Relaxed structures: Pnnm Zr2Se(110) on F-43m BeTe(110)

2 cells of Zr2Se(110) on 6 of BeTe(110), with [001] along [1-1-2]; the film is strained by −3.5% and −4.5% in the plane and +4.5% along its normal. The learned potential PET-MAD placed the film on the substrate, for up to three pairs of terminations. DFT then relaxed up to 6 Å on each side of the interface, with the rest of the substrate held and the rest of the film rigid, and the same atoms of each slab alone.

The interface (60 Be, 48 Se, 60 Te and 96 Zr atoms), relaxed in r2SCAN+rVV10:
264
Lattice="3.9915 5.6448 0 -15.966 11.2897 0 0 0 53.76" pbc="T T F"
Te 0.005 1.301 7.085
Te -7.978 6.946 7.085
Te -3.986 6.946 7.085
Te 0.005 6.946 7.085
Te -11.969 12.591 7.085
Te -7.978 12.591 7.085
Be -1.99 2.413 7.726
Be -9.974 8.058 7.726
Be -5.982 8.058 7.726
Be -1.99 8.058 7.726
Be -13.965 13.702 7.726
Be -9.974 13.702 7.726
Be 0.002 0.013 9.166
Te -5.985 4.237 9.249
Te -1.993 4.237 9.249
Te 1.998 4.237 9.249
Be -7.981 5.658 9.166
Be -3.989 5.658 9.166
Be 0.002 5.658 9.166
Te -13.968 9.882 9.249
Te -9.976 9.882 9.249
Te -5.985 9.882 9.249
Be -11.972 11.303 9.166
Be -7.981 11.303 9.166
Te 0.002 1.399 11.213
Be -1.994 2.812 11.24
Te -7.981 7.044 11.213
Te -3.989 7.044 11.213
Te 0.002 7.044 11.213
Be -9.977 8.457 11.24
Be -5.985 8.457 11.24
Be -1.994 8.457 11.24
Te -11.972 12.689 11.213
Te -7.981 12.689 11.213
Be -13.968 14.102 11.24
Be -9.977 14.102 11.24
Be 0 0 13.21
Te -5.987 4.234 13.21
Te -1.996 4.234 13.21
Te 1.996 4.234 13.21
Be -7.983 5.645 13.21
Be -3.991 5.645 13.21
Be 0 5.645 13.21
Te -13.97 9.879 13.21
Te -9.979 9.879 13.21
Te -5.987 9.879 13.21
Be -11.974 11.29 13.21
Be -7.983 11.29 13.21
Te 0 1.411 15.206
Be -1.996 2.822 15.206
Be 1.996 2.822 15.206
Te -7.983 7.056 15.206
Te -3.991 7.056 15.206
Te 0 7.056 15.206
Be -9.979 8.467 15.206
Be -5.987 8.467 15.206
Be -1.996 8.467 15.206
Te -11.974 12.701 15.206
Te -7.983 12.701 15.206
Be -9.979 14.112 15.206
Be 0 0 17.201
Te -5.987 4.234 17.201
Te -1.996 4.234 17.201
Te 1.996 4.234 17.201
Be -7.983 5.645 17.201
Be -3.991 5.645 17.201
Be 0 5.645 17.201
Te -13.97 9.879 17.201
Te -9.979 9.879 17.201
Te -5.987 9.879 17.201
Be -11.974 11.29 17.201
Be -7.983 11.29 17.201
Te 0 1.411 19.197
Be -1.996 2.822 19.197
Be 1.996 2.822 19.197
Te -7.983 7.056 19.197
Te -3.991 7.056 19.197
Te 0 7.056 19.197
Be -9.979 8.467 19.197
Be -5.987 8.467 19.197
Be -1.996 8.467 19.197
Te -11.974 12.701 19.197
Te -7.983 12.701 19.197
Be -9.979 14.112 19.197
Te -5.992 4.272 21.146
Te -2.015 4.275 21.147
Te 2 4.262 21.097
Be -11.953 16.903 21.13
Be -7.995 5.705 21.244
Be -4.009 5.668 21.161
Be 0.003 5.654 21.191
Te -5.988 9.918 21.238
Be -11.947 11.242 21.161
Te -9.963 15.495 21.157
Te -9.974 9.84 21.271
Be -8 11.321 21.3
Te 0.01 1.495 23.024
Be -2.004 2.802 23.036
Be -13.919 14.085 22.977
Te -3.986 7.149 23.114
Be -1.931 8.474 23.068
Te -11.983 12.646 23.136
Be -9.956 13.984 23.055
Te 0.029 7.029 23.225
Te -7.988 7.152 23.271
Be -5.991 8.579 23.29
Be -10.049 8.502 23.394
Te -8.001 12.633 23.423
Be -12.035 16.807 24.695
Te 2.068 4.162 24.901
Be -3.921 5.676 24.946
Te -5.961 4.226 25.011
Te -10.131 15.486 24.99
Te -1.856 4.153 25.073
Be -7.825 5.947 25.348
Be -12.145 11.433 25.267
Be 0.21 5.659 25.39
Te -6.059 9.941 25.421
Te -10.185 9.848 25.511
Be -8.123 11.385 25.833
Zr -1.966 6.927 26.502
Zr -3.898 4.247 27.087
Zr -12.206 14.236 27.196
Zr -14.06 11.505 27.396
Se 3.175 5.676 27.643
Se 1.14 2.733 27.753
Zr -6.503 8.107 27.75
Zr -1.026 4.417 27.936
Zr 0.815 7.109 27.887
Zr -4.46 10.948 27.852
Se -3.779 8.32 27.971
Se -5.833 5.588 28.121
Se -11.478 11.778 28.132
Se -9.52 14.536 28.16
Zr -9.269 10.279 28.367
Zr -7.398 12.918 28.353
Se -8.804 7.687 29.136
Se -6.749 10.449 29.172
Zr 1.578 4.623 29.635
Zr -0.457 1.784 29.692
Se -2.975 3.566 29.662
Zr -3.727 6.202 29.705
Se -1.028 6.426 29.701
Zr -1.743 9.041 29.687
Zr -11.307 15.818 29.93
Zr -13.258 13.012 29.965
Zr -12.278 10.174 30.218
Zr -10.251 12.979 30.258
Zr -6.69 6.203 30.65
Zr -4.682 9.014 30.6
Se -9.758 10.486 31.085
Se -7.74 13.321 31.082
Zr -7.596 8.963 31.329
Zr -5.598 11.777 31.326
Zr -1.18 4.422 31.471
Zr 0.807 7.241 31.47
Se 0.993 2.895 31.741
Se 2.985 5.713 31.742
Zr -4.115 4.378 32.24
Zr -2.12 7.204 32.262
Zr -14.479 11.715 32.689
Zr -12.483 14.537 32.689
Zr -11.457 11.7 32.93
Zr -9.461 14.523 32.93
Se -7.753 6.967 33.165
Zr -5.045 7.174 33.206
Zr -10.396 8.819 33.233
Se -5.757 9.79 33.165
Zr -3.049 9.996 33.206
Zr -8.401 11.642 33.233
Se -2.046 2.913 33.581
Se -0.051 5.735 33.581
Zr 0.515 3.221 34.393
Zr 2.511 6.043 34.393
Zr -2.406 5.287 34.816
Zr -0.411 8.109 34.816
Zr -7.747 9.066 34.843
Zr -5.751 11.889 34.843
Se -13.227 12.925 34.822
Se -11.231 15.747 34.822
Se -5.062 5.061 34.885
Se -3.066 7.884 34.885
Se -9.989 10.656 35.26
Se -7.993 13.478 35.26
Zr -12.665 10.421 35.671
Zr -10.669 13.243 35.671
Zr -7.02 6.436 36.126
Zr -5.025 9.259 36.126
Zr -1.744 2.733 36.579
Zr 0.251 5.556 36.579
Zr -15.236 12.224 36.58
Zr -13.24 15.046 36.58
Zr -9.968 8.519 37.034
Zr -7.972 11.341 37.034
Zr -4.32 4.535 37.484
Zr -2.324 7.357 37.484
Se -5.005 7.123 37.898
Se -3.009 9.945 37.898
Se -1.76 4.857 38.336
Se 0.236 7.68 38.336
Zr -7.248 8.714 38.315
Se -11.925 9.897 38.273
Zr -5.253 11.536 38.315
Zr -12.586 12.492 38.34
Se -9.93 12.719 38.273
Zr -10.59 15.315 38.34
Zr 0.459 3.273 38.763
Zr 2.455 6.095 38.763
Se -14.945 12.045 39.576
Se -12.949 14.867 39.576
Zr -6.587 6.135 39.926
Zr -4.591 8.957 39.926
Se -9.235 7.991 39.996
Zr -9.951 10.608 39.953
Se -7.239 10.813 39.996
Zr -7.956 13.43 39.953
Zr -3.537 6.081 40.222
Zr -1.542 8.904 40.222
Zr -2.508 3.245 40.47
Zr -0.512 6.067 40.47
Zr -12.861 10.571 40.929
Zr -10.865 13.393 40.929
Se -0.011 3.601 41.448
Se 1.984 6.424 41.448
Zr -13.812 13.359 41.708
Zr -11.816 16.181 41.708
Zr -7.408 8.819 41.779
Zr -5.412 11.641 41.779
Se -5.244 7.3 41.975
Se -3.248 10.123 41.975
Zr -10.348 8.783 42.597
Zr -8.353 11.605 42.597
Zr -4.748 4.83 42.936
Zr -2.752 7.652 42.936
Zr -1.723 4.81 43.218
Zr 0.273 7.633 43.218
Zr -0.667 1.946 43.542
Zr 1.329 4.769 43.542
Se -13.998 11.373 43.518
Se -12.002 14.195 43.518
Zr -11.263 11.552 43.567
Zr -9.268 14.374 43.567
Se -8.236 7.292 43.88
Se -6.241 10.114 43.88
Zr -5.664 7.592 44.632
Zr -3.668 10.414 44.632
Se -3.465 6.043 45.053
Se -1.469 8.865 45.053
Zr -8.558 9.639 45.141
Zr -6.562 12.461 45.141
Zr -14.018 13.501 45.177
Zr -12.022 16.323 45.177
Se -11.232 9.412 45.333
Se -9.237 12.234 45.333
Se -0.221 3.751 45.617
Se 1.775 6.573 45.617
Zr -2.903 3.531 45.746
Zr -0.907 6.354 45.746
Zr -13.28 10.86 46.171
Zr -11.284 13.682 46.171
Zr -7.814 6.984 46.692
Zr -5.819 9.806 46.692
Zr -5.458 5.332 46.762
Zr -3.462 8.154 46.762

The strained slab of Pnnm Zr2Se(110) alone (48 Se and 96 Zr atoms), relaxed in r2SCAN+rVV10:
144
Lattice="3.9915 5.6448 0 -15.966 11.2897 0 0 0 33.6" pbc="T T F"
Zr -3.677 4.227 6.881
Zr -1.771 6.922 6.881
Zr -14.072 11.473 7.373
Zr -12.065 14.311 7.373
Se 1.232 2.78 7.502
Se 3.209 5.615 7.499
Se -5.783 5.617 7.676
Se -3.777 8.453 7.675
Zr -0.952 4.323 7.899
Zr 1.017 7.164 7.872
Se -11.435 11.737 7.883
Se -9.434 14.556 7.884
Zr -6.421 8.195 8.081
Zr -4.43 11.021 8.083
Zr -9.288 10.22 8.488
Zr -7.29 13.045 8.489
Se -8.77 7.742 9.288
Se -6.777 10.563 9.287
Zr -3.74 6.298 9.433
Zr -1.736 9.114 9.44
Se -3.001 3.66 9.527
Se -1.01 6.476 9.527
Zr -0.403 1.818 9.566
Zr 1.593 4.642 9.566
Zr -13.242 13.015 9.851
Zr -11.248 15.838 9.851
Zr -12.22 10.176 10.056
Zr -10.226 12.998 10.056
Zr -6.652 6.241 10.503
Zr -4.654 9.069 10.503
Se -9.761 10.551 11.068
Se -7.766 13.374 11.068
Zr -1.197 4.493 11.346
Zr 0.794 7.319 11.344
Zr -7.6 9.031 11.342
Zr -5.607 11.855 11.343
Se 0.991 2.95 11.649
Se 2.986 5.773 11.65
Zr -4.134 4.454 12.113
Zr -2.135 7.282 12.113
Zr -14.48 11.775 12.619
Zr -12.484 14.597 12.619
Zr -11.459 11.76 12.86
Zr -9.463 14.583 12.86
Se -7.755 7.027 13.095
Zr -5.046 7.234 13.136
Se -5.759 9.85 13.095
Zr -3.051 10.057 13.136
Zr -10.398 8.879 13.163
Zr -8.402 11.702 13.163
Se -2.048 2.973 13.511
Se -0.052 5.795 13.511
Zr 0.514 3.281 14.323
Zr 2.509 6.103 14.323
Zr -2.408 5.347 14.746
Zr -0.412 8.169 14.746
Se -5.063 5.122 14.815
Se -3.068 7.944 14.815
Zr -7.749 9.126 14.773
Zr -5.753 11.949 14.773
Se -13.228 12.985 14.752
Se -11.232 15.807 14.752
Se -9.99 10.716 15.19
Se -7.995 13.539 15.19
Zr -12.666 10.481 15.6
Zr -10.671 13.304 15.6
Zr -7.022 6.497 16.056
Zr -5.026 9.319 16.056
Zr -1.746 2.794 16.509
Zr 0.25 5.616 16.509
Zr -15.237 12.284 16.51
Zr -13.242 15.106 16.51
Zr -9.969 8.579 16.964
Zr -7.973 11.401 16.964
Zr -4.321 4.595 17.414
Zr -2.325 7.418 17.414
Se -5.006 7.183 17.828
Se -3.01 10.005 17.828
Zr -7.25 8.774 18.245
Se -11.927 9.957 18.202
Zr -5.254 11.596 18.245
Se -9.931 12.779 18.202
Se -1.761 4.917 18.266
Se 0.235 7.74 18.266
Zr -12.587 12.552 18.27
Zr -10.592 15.375 18.27
Zr 0.458 3.333 18.692
Zr 2.453 6.155 18.692
Se -14.946 12.105 19.506
Se -12.951 14.927 19.506
Zr -6.588 6.195 19.856
Se -9.237 8.051 19.926
Zr -4.593 9.017 19.856
Zr -9.953 10.668 19.883
Se -7.241 10.873 19.926
Zr -7.957 13.49 19.883
Zr -3.539 6.141 20.152
Zr -1.543 8.964 20.152
Zr -2.509 3.305 20.399
Zr -0.513 6.127 20.399
Zr -12.862 10.631 20.859
Zr -10.866 13.454 20.859
Se -0.013 3.661 21.378
Se 1.983 6.484 21.378
Zr -13.813 13.419 21.638
Zr -11.818 16.241 21.638
Zr -7.41 8.879 21.709
Zr -5.414 11.701 21.709
Se -5.245 7.36 21.905
Se -3.249 10.183 21.905
Zr -10.35 8.843 22.527
Zr -8.354 11.665 22.527
Zr -4.749 4.89 22.866
Zr -2.754 7.713 22.866
Zr -1.725 4.87 23.148
Zr 0.271 7.693 23.148
Se -13.999 11.433 23.448
Se -12.004 14.255 23.448
Zr -0.668 2.006 23.472
Zr 1.327 4.829 23.472
Zr -11.265 11.612 23.497
Zr -9.269 14.434 23.497
Se -8.238 7.352 23.81
Se -6.242 10.174 23.81
Zr -5.665 7.652 24.562
Zr -3.669 10.474 24.562
Se -3.466 6.103 24.983
Se -1.471 8.925 24.983
Zr -8.56 9.699 25.071
Zr -6.564 12.521 25.071
Zr -14.019 13.561 25.106
Zr -12.024 16.383 25.106
Se -11.234 9.472 25.263
Se -9.238 12.294 25.263
Se -0.222 3.811 25.547
Se 1.773 6.633 25.547
Zr -2.905 3.592 25.676
Zr -0.909 6.414 25.676
Zr -13.281 10.92 26.101
Zr -11.286 13.742 26.101
Zr -7.816 7.044 26.622
Zr -5.82 9.866 26.622
Zr -5.46 5.392 26.692
Zr -3.464 8.214 26.692
